Relaxed surfaces of MnSe (Fm-3m)

Miller indices refer to the conventional cell with roughly a = 5.4 Å. A slab's termination, or an adsorbate's site, needn't be the most stable one. Unless it was free, the lattice is the bulk crystal's, which may come from another functional.

A (100) slab (12 Mn and 12 Se atoms), relaxed in r2SCAN:
24
Lattice="3.8369 0 0 0 7.6632 0 0 0 27.836" pbc="T T F"
Se 1.918 1.894 7.045
Se 1.918 5.725 7.045
Mn 0 3.757 7.344
Mn 0 7.589 7.344
Mn 1.918 2.004 9.714
Mn 1.918 5.836 9.714
Se 0 0.055 9.914
Se 0 3.886 9.914
Se 1.918 1.897 12.526
Se 1.918 5.728 12.526
Mn 0 3.784 12.645
Mn 0 7.616 12.645
Mn 1.918 1.99 15.191
Mn 1.918 5.821 15.191
Se 0 0.045 15.31
Se 0 3.877 15.31
Se 1.918 1.887 17.922
Se 1.918 5.719 17.922
Mn 0 3.769 18.122
Mn 0 7.601 18.122
Mn 1.918 2.017 20.492
Mn 1.918 5.848 20.492
Se 0 0.048 20.791
Se 0 3.88 20.791
